Relaxed surfaces of ScFePt2 (P4/mmm)

Miller indices refer to the conventional cell with roughly a = 4.1 Å, c = 3.7 Å. A slab's termination, or an adsorbate's site, needn't be the most stable one. Unless it was free, the lattice is the bulk crystal's, which may come from another functional.

A (111) slab (10 Fe, 20 Pt and 10 Sc atoms), relaxed in r2SCAN:
40
Lattice="5.7288 0 0 0 9.4321 0 0 0 24.0021" pbc="T T F"
Sc 2.864 1.823 7.233
Sc 0 6.539 7.233
Fe 0 1.808 7.529
Pt 1.415 4.182 7.493
Pt 4.314 4.182 7.493
Fe 2.864 6.524 7.529
Pt 1.45 8.898 7.493
Pt 4.279 8.898 7.493
Pt 1.457 1.911 9.678
Pt 4.272 1.911 9.678
Fe 0 4.307 9.702
Sc 2.864 4.273 9.717
Pt 1.408 6.627 9.678
Pt 4.321 6.627 9.678
Sc 0 8.989 9.717
Fe 2.864 9.023 9.702
Pt 1.432 0.115 12.001
Pt 4.297 0.115 12.001
Sc 0 2.473 12.001
Fe 2.864 2.473 12.001
Pt 1.432 4.831 12.001
Pt 4.297 4.831 12.001
Fe 0 7.189 12.001
Sc 2.864 7.189 12.001
Fe 0 0.639 14.3
Sc 2.864 0.673 14.285
Pt 1.457 3.035 14.324
Pt 4.272 3.035 14.324
Sc 0 5.389 14.285
Fe 2.864 5.355 14.3
Pt 1.408 7.751 14.324
Pt 4.321 7.751 14.324
Pt 1.415 0.764 16.509
Pt 4.314 0.764 16.509
Fe 0 3.138 16.473
Pt 1.45 5.48 16.509
Pt 4.279 5.48 16.509
Fe 2.864 7.854 16.473
Sc 2.864 3.123 16.769
Sc 0 7.839 16.769

A (212) slab (16 Fe, 32 Pt and 16 Sc atoms), relaxed in r2SCAN with the first 24 atoms held:
64
Lattice="8.9261 0 0 3.145 10.5779 0 0 0 24.6668" pbc="T T F"
Pt 2.891 2.468 10.706
Sc 3.677 5.112 10.706
Pt 4.463 7.757 10.706
Sc 5.249 10.401 10.706
Fe 9.192 1.921 11.357
Pt 9.978 4.566 11.357
Fe 10.764 7.21 11.357
Pt 11.551 9.854 11.357
Pt 6.567 1.374 12.008
Sc 7.354 4.019 12.008
Pt 8.14 6.663 12.008
Sc 8.926 9.308 12.008
Fe 3.943 0.828 12.659
Pt 4.729 3.472 12.659
Fe 5.515 6.117 12.659
Pt 6.301 8.761 12.659
Pt 1.318 0.281 13.31
Sc 2.104 2.926 13.31
Pt 2.891 5.57 13.31
Sc 3.677 8.215 13.31
Pt 8.406 2.379 13.961
Fe 9.192 5.024 13.961
Pt 9.978 7.668 13.961
Fe 10.764 10.313 13.961
Pt 5.787 2.168 7.606
Pt 7.36 7.457 7.606
Fe 6.683 4.73 7.66
Fe 8.255 10.019 7.66
Sc 3.296 1.741 7.95
Sc 4.869 7.03 7.95
Pt 4.137 4.391 8.198
Pt 5.709 9.68 8.198
Pt 0.839 1.265 8.846
Fe 1.649 3.894 8.848
Pt 2.412 6.554 8.846
Fe 3.222 9.183 8.848
Sc 7.23 0.858 9.337
Sc 8.802 6.147 9.337
Pt 8.082 3.486 9.387
Pt 9.655 8.775 9.387
Pt 4.667 0.363 10.039
Fe 5.445 2.954 10.044
Pt 6.24 5.652 10.039
Fe 7.018 8.243 10.044
Sc 5.832 1.806 14.56
Pt 6.536 4.504 14.646
Sc 7.404 7.095 14.56
Pt 8.108 9.793 14.646
Pt 3.228 1.39 15.323
Fe 4.006 4.054 15.327
Pt 4.8 6.679 15.323
Fe 5.578 9.343 15.327
Pt 1.476 3.599 15.813
Pt 3.048 8.888 15.813
Sc 0.707 0.924 16.031
Sc 2.279 6.213 16.031
Pt 7.053 0.409 16.484
Fe 7.866 3.131 16.459
Pt 8.625 5.698 16.484
Fe 9.438 8.42 16.459
Pt 5.403 2.693 16.946
Pt 6.976 7.982 16.946
Sc 4.492 0.056 17.232
Sc 6.065 5.345 17.232

A (100) slab (6 Fe, 12 Pt and 6 Sc atoms), relaxed in r2SCAN with the first 8 atoms held:
24
Lattice="3.7465 0 0 0 8.1018 0 0 0 25.0272" pbc="T T F"
Sc 0 0 11.501
Pt 1.873 2.025 11.501
Sc 0 4.051 11.501
Pt 1.873 6.076 11.501
Pt 1.873 0 13.526
Fe 0 2.025 13.526
Pt 1.873 4.051 13.526
Fe 0 6.076 13.526
Sc 0 0 7.299
Sc 0 4.051 7.299
Pt 1.873 2.025 7.588
Pt 1.873 6.076 7.588
Fe 0 2.025 9.449
Fe 0 6.076 9.449
Pt 1.873 0 9.48
Pt 1.873 4.051 9.48
Sc 0 0 15.554
Pt 1.873 2.025 15.58
Sc 0 4.051 15.554
Pt 1.873 6.076 15.58
Pt 1.873 0 17.518
Pt 1.873 4.051 17.518
Fe 0 2.025 17.649
Fe 0 6.076 17.649

A (101) slab (8 Fe, 16 Pt and 8 Sc atoms), relaxed in r2SCAN with the first 16 atoms held:
32
Lattice="6.8451 0 0 2.0505 6.5308 0 0 0 24.5267" pbc="T T F"
Pt 4.968 1.135 10.2
Fe 7.192 2.767 10.2
Pt 2.571 4.4 10.2
Fe 4.795 6.033 10.2
Pt 0.52 0.382 11.576
Sc 2.744 2.015 11.576
Pt 4.968 3.647 11.576
Sc 7.192 5.28 11.576
Fe 5.141 1.262 12.951
Pt 7.365 2.895 12.951
Fe 2.744 4.527 12.951
Pt 4.968 6.16 12.951
Sc 0.694 0.509 14.326
Pt 2.917 2.142 14.326
Sc 5.141 3.775 14.326
Pt 7.365 5.407 14.326
Fe 4.587 0.855 7.584
Pt 6.843 2.511 7.618
Fe 2.19 4.12 7.584
Pt 4.445 5.776 7.618
Sc 0.347 0.254 8.804
Pt 2.594 1.904 8.774
Sc 4.794 3.52 8.804
Pt 7.042 5.17 8.774
Fe 7.64 3.096 15.749
Fe 5.242 6.361 15.749
Pt 5.347 1.413 15.786
Pt 2.95 4.678 15.786
Pt 1.127 0.827 16.833
Pt 5.575 4.093 16.833
Sc 3.31 2.43 17.101
Sc 7.758 5.696 17.101
